Relaxed surfaces of TmV17B36 (P6/mmm)

Miller indices refer to the conventional cell with roughly a = 5.2 Å, c = 18.4 Å. A slab's termination, or an adsorbate's site, needn't be the most stable one. Unless it was free, the lattice is the bulk crystal's, which may come from another functional.

A (0001) slab (72 B, 2 Tm and 34 V atoms), relaxed in r2SCAN:
108
Lattice="5.1909 0 0 0 8.991 0 0 0 33.6857" pbc="T T F"
Tm 0 8.988 7.451
V 0 6.068 8.021
V 2.595 7.414 8.033
B 1.74 0.043 9.263
B 3.451 0.043 9.263
B 0.857 1.528 9.285
B 4.334 1.528 9.285
B 1.745 2.998 9.312
B 3.446 2.998 9.312
B 0.858 4.46 9.261
B 4.333 4.46 9.261
B 1.734 5.941 9.285
B 3.457 5.941 9.285
B 0.871 7.512 9.335
B 4.319 7.512 9.335
V 2.595 1.516 10.844
V 0 2.996 10.831
V 0 0.004 10.851
V 2.595 4.477 10.865
V 0 5.987 10.875
V 2.595 7.501 10.879
B 0.867 1.499 12.318
B 4.324 1.499 12.318
B 1.728 2.997 12.321
B 3.463 2.997 12.321
B 0.865 4.498 12.32
B 4.326 4.498 12.32
B 1.732 5.998 12.323
B 3.459 5.998 12.323
B 0.864 7.491 12.331
B 4.327 7.491 12.331
B 1.732 8.988 12.318
B 3.459 8.988 12.318
V 0 0.003 13.839
V 2.595 1.495 13.836
V 0 2.998 13.834
V 2.595 4.498 13.837
V 0 5.992 13.848
V 2.595 7.492 13.851
B 1.73 0 15.336
B 3.461 0 15.336
B 0.866 1.499 15.332
B 4.325 1.499 15.332
B 1.73 2.997 15.333
B 3.461 2.997 15.333
B 0.865 4.494 15.335
B 4.326 4.494 15.335
B 1.73 5.993 15.338
B 3.461 5.993 15.338
B 0.865 7.492 15.339
B 4.326 7.492 15.339
V 0 0 16.841
V 2.595 1.498 16.842
V 0 2.996 16.844
V 2.595 4.496 16.844
V 0 5.993 16.843
V 2.595 7.491 16.842
B 0.865 1.497 18.347
B 4.326 1.497 18.347
B 1.731 2.997 18.347
B 3.46 2.997 18.347
B 0.866 4.495 18.35
B 4.325 4.495 18.35
B 1.73 5.994 18.354
B 3.461 5.994 18.354
B 0.865 7.492 18.353
B 4.326 7.492 18.353
B 1.73 8.99 18.35
B 3.461 8.99 18.35
V 0 0.002 19.849
V 2.595 1.497 19.838
V 0 2.997 19.835
V 2.595 4.498 19.847
V 0 5.99 19.85
V 2.595 7.494 19.852
B 1.73 0.002 21.365
B 3.46 0.002 21.365
B 0.864 1.502 21.363
B 4.327 1.502 21.363
B 1.731 2.995 21.355
B 3.46 2.995 21.355
B 0.864 4.493 21.368
B 4.327 4.493 21.368
B 1.728 5.994 21.368
B 3.463 5.994 21.368
B 0.867 7.492 21.364
B 4.324 7.492 21.364
V 2.595 1.492 22.811
V 0 3.005 22.807
V 2.595 4.5 22.834
V 0 6.012 22.842
V 0 8.973 22.821
V 2.595 7.492 22.854
B 0.862 1.446 24.401
B 4.329 1.446 24.401
B 1.724 3.017 24.351
B 3.467 3.017 24.351
B 0.856 4.539 24.422
B 4.335 4.539 24.422
B 1.738 6.024 24.4
B 3.453 6.024 24.4
B 0.851 7.493 24.374
B 4.34 7.493 24.374
B 1.737 8.955 24.425
B 3.454 8.955 24.425
V 2.595 1.573 25.665
V 0 2.919 25.653
Tm 2.595 4.493 26.235

A (10-13) slab (108 B, 3 Tm and 51 V atoms), relaxed in r2SCAN with the first 63 atoms held:
162
Lattice="5.1909 0 0 2.5955 22.8017 0 0 0 25.9721" pbc="T T F"
B 0.866 1.768 11.02
B 4.325 1.768 11.02
B 1.731 9.276 10.954
B 3.46 9.276 10.954
B 4.316 17.067 11.072
B 6.065 17.067 11.072
V 2.595 7.181 11.275
Tm 5.191 14.825 11.307
V 2.595 22.469 11.338
B 4.316 12.583 11.541
B 6.065 12.583 11.541
B 1.73 5.081 11.593
B 3.461 5.081 11.593
B 3.46 20.374 11.659
B 6.922 20.374 11.659
V 5.191 10.471 11.829
V 2.595 2.981 11.911
V 2.595 18.293 11.992
B 1.731 0.881 12.229
B 3.46 0.881 12.229
B 4.325 8.39 12.162
B 6.057 8.39 12.162
B 3.442 16.171 12.294
B 6.94 16.171 12.294
V 5.191 6.294 12.482
V 2.595 13.939 12.515
V 5.191 21.583 12.547
B 1.721 11.716 12.723
B 3.47 11.716 12.723
B 0.866 4.195 12.801
B 4.325 4.195 12.801
B 4.326 19.487 12.868
B 6.056 19.487 12.868
V 2.595 9.601 13.05
V 5.191 2.095 13.119
V 5.191 17.39 13.188
B 1.731 7.504 13.37
B 3.46 7.504 13.37
B 3.461 22.796 13.437
B 6.921 22.796 13.437
B 4.316 15.275 13.515
B 6.065 15.275 13.515
V 2.595 5.408 13.691
V 5.191 13.052 13.723
V 2.595 20.697 13.756
B 4.344 10.82 13.944
B 6.037 10.82 13.944
B 1.731 3.308 14.009
B 3.46 3.308 14.009
B 3.461 18.601 14.076
B 6.921 18.601 14.076
V 5.191 8.698 14.246
V 2.595 1.208 14.327
V 2.595 16.52 14.408
B 0.865 6.617 14.579
B 4.326 6.617 14.579
B 4.325 21.91 14.645
B 6.056 21.91 14.645
B 1.721 14.408 14.697
B 3.47 14.408 14.697
V 5.191 4.522 14.9
Tm 2.595 12.166 14.931
V 5.191 19.81 14.963
Tm 2.595 17.574 7.441
V 2.595 2.209 7.926
V 5.191 9.728 7.855
B 4.359 7.771 7.999
B 6.023 7.771 7.999
B 1.765 15.357 8.027
B 3.426 15.357 8.027
B 1.763 0.252 8.066
B 3.428 0.252 8.066
V 2.595 13.179 8.413
B 0.86 3.516 8.545
B 4.33 3.516 8.545
V 5.191 5.618 8.469
B 1.736 11.046 8.479
B 3.455 11.046 8.479
V 5.191 20.929 8.543
B 4.355 18.853 8.659
B 6.026 18.853 8.659
V 2.595 8.917 8.92
V 5.191 1.403 8.991
B 1.738 6.789 9.038
B 3.453 6.789 9.038
B 4.325 14.344 8.992
B 6.057 14.344 8.992
V 5.191 16.615 8.995
B 3.451 22.079 9.109
B 6.931 22.079 9.109
V 2.595 4.738 9.533
V 5.191 12.261 9.47
V 2.595 20.026 9.608
B 4.317 10.181 9.748
B 6.065 10.181 9.748
B 1.721 2.668 9.82
B 3.47 2.668 9.82
B 3.46 17.914 9.81
B 6.922 17.914 9.81
V 5.191 8.067 10.124
V 2.595 0.561 10.189
V 2.595 15.779 10.158
B 1.746 13.487 10.339
B 3.445 13.487 10.339
B 0.876 5.975 10.385
B 4.314 5.975 10.385
B 4.315 21.27 10.456
B 6.067 21.27 10.456
V 2.595 11.37 10.628
V 5.191 3.876 10.704
V 5.191 19.169 10.759
B 0.871 2.432 15.246
B 4.32 2.432 15.246
B 1.712 9.922 15.201
B 3.479 9.922 15.201
B 4.319 17.717 15.316
B 6.063 17.717 15.316
V 2.595 7.825 15.42
V 5.191 0.325 15.474
V 5.191 15.625 15.546
B 1.718 5.739 15.78
B 3.473 5.739 15.78
B 3.473 21.024 15.841
B 6.909 21.024 15.841
B 4.341 13.505 15.893
B 6.041 13.505 15.893
V 2.595 3.64 16.051
V 5.191 11.219 16.065
V 2.595 18.921 16.123
B 4.339 9.101 16.514
B 6.043 9.101 16.514
B 1.741 1.577 16.556
B 3.45 1.577 16.556
V 5.191 7.002 16.624
B 3.451 16.845 16.632
B 6.931 16.845 16.632
V 5.191 22.294 16.688
V 2.595 14.757 16.753
V 5.191 2.801 17.23
B 0.851 4.949 17.155
B 4.34 4.949 17.155
V 2.595 10.34 17.221
B 4.339 20.231 17.218
B 6.042 20.231 17.218
B 1.735 12.63 17.258
B 3.456 12.63 17.258
V 5.191 18.075 17.304
B 0.829 0.637 17.613
B 4.361 0.637 17.613
B 1.767 8.151 17.561
B 3.424 8.151 17.561
V 2.595 6.115 17.687
B 4.362 15.883 17.679
B 6.02 15.883 17.679
V 2.595 21.399 17.747
V 5.191 13.824 17.805
B 1.798 4.005 18.124
B 3.393 4.005 18.124
B 4.401 11.652 18.169
B 5.981 11.652 18.169
B 3.393 19.296 18.196
B 6.989 19.296 18.196
